Relaxed structures from a DFT study of these cases:
- Ag in place of one W atom 1.2 Å below the Si-terminated tetragonal WSi2(112) surface
- Ag in place of one W atom 3.1 Å below the Si-terminated tetragonal WSi2(112) surface
- Ag in place of one W atom 5.1 Å below the Si-terminated tetragonal WSi2(112) surface

They can include metastable forms, forms that only their symmetry keeps from distorting, and reference structures, such as a clean host or a free molecule. Many lattices were held, and may come from another functional. Learned potentials proposed many of the starting structures, and made any amorphous part.

A slab (1 Ag, 48 Si and 19 W atoms), relaxed in rev-vdW-DF2 with the first 20 atoms held:
68
Lattice="9.1245 0 0 -4.5622 9.0855 0 0 0 24" pbc="T T F"
Si 2.281 3.577 5.5
Si 6.843 3.577 5.5
Si -2.281 8.12 5.5
Si 2.281 8.12 5.5
Si 0 2.423 6.17
Si 4.562 2.423 6.17
Si 0 6.966 6.17
Si 4.562 6.966 6.17
W 2.281 1.302 6.821
W 6.843 1.302 6.821
W -2.281 5.844 6.821
W 2.281 5.844 6.821
Si 0 0.18 7.473
Si 4.562 0.18 7.473
Si 0 4.723 7.473
Si 4.562 4.723 7.473
Si 2.281 3.569 8.143
Si 6.843 3.569 8.143
Si -2.281 8.111 8.143
Si 2.281 8.111 8.143
W -0.007 2.437 8.817
W 4.569 2.439 8.815
W 0.003 6.983 8.807
W 4.561 6.981 8.808
Si 2.28 1.303 9.419
Si 6.842 1.298 9.426
Si -2.281 5.847 9.415
Si 2.282 5.847 9.44
Si -0.001 0.15 10.11
Si 4.561 0.157 10.098
Si 0.01 4.704 10.11
Si 4.559 4.702 10.114
W 2.282 3.563 10.75
W 6.844 3.576 10.782
W -2.286 8.118 10.758
W 2.283 8.101 10.792
Si 0.009 2.432 11.448
Si 0.003 6.988 11.44
Si 4.565 6.984 11.445
Si 4.556 2.449 11.464
Si 2.278 1.312 12.098
Si 6.839 1.297 12.11
Si -2.269 5.848 12.099
Si 2.283 5.81 12.168
W -0.013 0.141 12.749
W 4.565 0.164 12.702
W 0.009 4.698 12.722
W 4.561 4.711 12.748
Si -2.258 8.091 13.348
Si 6.846 3.544 13.36
Si 2.273 3.595 13.365
Si 2.268 8.11 13.377
Si 4.6 6.931 14.131
Si 0.001 6.991 14.104
Si 0.01 2.482 14.239
Si 4.505 2.558 14.288
W 2.276 1.255 14.641
W 6.843 1.259 14.654
W -2.229 5.783 14.663
Si 4.53 0.287 15.304
Si 9.03 0.127 15.374
Si -0.006 4.704 15.378
Si 4.573 4.785 15.474
Si 6.713 3.465 15.843
Si 1.816 7.84 15.771
Si -2.546 8 15.824
Si 1.652 3.007 16.288
Ag 2.313 5.46 16.328

A slab (1 Ag, 48 Si and 19 W atoms), relaxed in rev-vdW-DF2 with the first 20 atoms held:
68
Lattice="9.1245 0 0 -4.5622 9.0855 0 0 0 24" pbc="T T F"
Si 2.281 3.577 5.5
Si 6.843 3.577 5.5
Si -2.281 8.12 5.5
Si 2.281 8.12 5.5
Si 0 2.423 6.17
Si 4.562 2.423 6.17
Si 0 6.966 6.17
Si 4.562 6.966 6.17
W 2.281 1.302 6.821
W 6.843 1.302 6.821
W -2.281 5.844 6.821
W 2.281 5.844 6.821
Si 0 0.18 7.473
Si 4.562 0.18 7.473
Si 0 4.723 7.473
Si 4.562 4.723 7.473
Si 2.281 3.569 8.143
Si 6.843 3.569 8.143
Si -2.281 8.111 8.143
Si 2.281 8.111 8.143
W 0 2.431 8.815
W 4.562 2.441 8.842
W 0 6.983 8.827
W 4.562 6.987 8.82
Si 2.283 1.299 9.424
Si 6.841 1.299 9.424
Si -2.286 5.844 9.425
Si 2.285 5.844 9.426
Si 0.001 4.681 10.043
Si 0 0.144 10.111
Si 4.563 0.166 10.119
Si 4.563 4.707 10.119
W 2.28 3.57 10.778
W 6.844 3.57 10.777
W -2.283 8.108 10.784
W 2.284 8.109 10.786
Si 0.002 2.387 11.392
Si 0.001 7.055 11.424
Si 4.563 2.433 11.474
Si 4.563 7.013 11.476
Si 2.273 1.298 12.121
Si 6.853 1.299 12.122
Si -2.328 5.856 12.108
Si 2.333 5.856 12.109
W 4.562 0.146 12.749
Ag 0.005 4.714 12.671
W 4.564 4.707 12.742
W 0.001 0.191 12.752
Si 2.358 3.538 13.382
Si 6.77 3.54 13.381
Si -2.259 8.096 13.4
Si 2.256 8.096 13.4
Si 4.561 6.995 14.203
Si 4.563 2.466 14.26
Si -0.001 7.124 14.441
Si -0.002 2.365 14.583
W 2.288 1.278 14.674
W 6.835 1.274 14.672
W -2.296 5.815 14.678
W 2.294 5.815 14.678
Si -0.004 4.723 15.272
Si 0.002 0.095 15.378
Si 4.563 0.219 15.41
Si 4.56 4.765 15.38
Si 2.347 3.517 15.925
Si 6.748 3.512 15.925
Si -2.306 8.041 15.977
Si 2.316 8.039 15.977

A slab (1 Ag, 48 Si and 19 W atoms), relaxed in rev-vdW-DF2 with the first 20 atoms held:
68
Lattice="9.1245 0 0 -4.5622 9.0855 0 0 0 24" pbc="T T F"
Si 2.281 3.577 5.5
Si 6.843 3.577 5.5
Si -2.281 8.12 5.5
Si 2.281 8.12 5.5
Si 0 2.423 6.17
Si 4.562 2.423 6.17
Si 0 6.966 6.17
Si 4.562 6.966 6.17
W 2.281 1.302 6.821
W 6.843 1.302 6.821
W -2.281 5.844 6.821
W 2.281 5.844 6.821
Si 0 0.18 7.473
Si 4.562 0.18 7.473
Si 0 4.723 7.473
Si 4.562 4.723 7.473
Si 2.281 3.569 8.143
Si 6.843 3.569 8.143
Si -2.281 8.111 8.143
Si 2.281 8.111 8.143
W 0 2.433 8.806
W 4.562 2.44 8.834
W 0 6.981 8.824
W 4.562 6.985 8.816
Si 2.276 1.297 9.423
Si 6.846 1.297 9.423
Si -2.283 5.84 9.421
Si 2.282 5.84 9.422
Si 0 0.157 10.119
Si 4.562 0.157 10.123
Si 0.001 4.686 10.097
Si 4.562 4.712 10.105
W 2.273 3.562 10.775
W 6.85 3.561 10.774
W -2.281 8.108 10.781
W 2.281 8.109 10.783
Si -0.001 2.437 11.412
Si 4.56 2.419 11.42
Si 0 7.041 11.432
Si 4.562 6.996 11.457
Si 2.269 1.291 12.12
Si 6.855 1.292 12.122
Si -2.316 5.853 12.104
Si 2.318 5.854 12.105
W 4.563 4.68 12.694
W 0 0.205 12.753
W 4.561 0.163 12.764
Ag 0.002 4.794 12.911
Si 2.4 3.563 13.355
Si 6.728 3.565 13.356
Si -2.219 8.078 13.402
Si 2.216 8.079 13.401
Si 4.565 2.441 14.023
Si 4.564 7.008 14.218
Si -0.003 2.247 14.314
Si 0 6.89 14.643
W 2.328 1.27 14.722
W 6.798 1.268 14.729
W -2.377 5.828 14.655
W 2.377 5.832 14.658
Si 4.561 0.092 15.341
Si 0.005 0.124 15.406
Si 4.563 4.74 15.397
Si -1.532 3.62 15.64
Si 1.516 3.621 15.627
Si -2.383 8.002 15.926
Si 2.393 8.001 15.925
Si 4.545 2.395 16.388

A slab (1 Ag, 48 Si and 19 W atoms), relaxed in rev-vdW-DF2 with the first 20 atoms held:
68
Lattice="9.1245 0 0 -4.5622 9.0855 0 0 0 24" pbc="T T F"
Si 2.281 3.577 5.5
Si 6.843 3.577 5.5
Si -2.281 8.12 5.5
Si 2.281 8.12 5.5
Si 0 2.423 6.17
Si 4.562 2.423 6.17
Si 0 6.966 6.17
Si 4.562 6.966 6.17
W 2.281 1.302 6.821
W 6.843 1.302 6.821
W -2.281 5.844 6.821
W 2.281 5.844 6.821
Si 0 0.18 7.473
Si 4.562 0.18 7.473
Si 0 4.723 7.473
Si 4.562 4.723 7.473
Si 2.281 3.569 8.143
Si 6.843 3.569 8.143
Si -2.281 8.111 8.143
Si 2.281 8.111 8.143
W -0.002 2.433 8.837
W 4.565 2.434 8.837
W -0.009 6.981 8.818
W 4.569 6.982 8.821
Si 2.281 1.313 9.419
Si 6.843 1.38 9.388
Si -2.282 5.841 9.44
Si 2.281 5.8 9.376
Si 0.063 0.166 10.122
Si 4.501 0.166 10.121
Si 0.005 4.714 10.122
Si 4.559 4.713 10.121
W 2.283 3.589 10.774
W 6.843 3.561 10.788
W -2.281 8.113 10.779
Ag 2.282 8.118 10.795
Si 0 2.441 11.491
Si 4.566 2.442 11.493
Si -0.054 6.988 11.503
Si 4.619 6.988 11.504
Si 2.284 1.297 12.112
Si -2.279 5.829 12.134
Si 6.846 1.346 12.186
Si 2.284 5.774 12.174
W 0.008 4.71 12.746
W 4.559 4.709 12.747
W 0.008 0.163 12.761
W 4.56 0.161 12.759
Si 2.285 3.543 13.389
Si 6.846 3.57 13.394
Si -2.278 8.088 13.392
Si 2.283 8.114 13.481
Si 0 2.469 14.29
Si 4.561 2.471 14.292
Si -0.002 7.013 14.317
Si 4.562 7.013 14.319
W 2.285 1.262 14.67
W 6.847 1.287 14.707
W -2.278 5.807 14.697
W 2.284 5.815 14.692
Si -0.021 0.173 15.391
Si 4.558 0.175 15.389
Si -0.006 4.715 15.383
Si 4.542 4.712 15.386
Si 2.193 3.485 15.918
Si 6.754 3.494 15.918
Si -2.38 8.033 15.929
Si 2.182 8.029 16
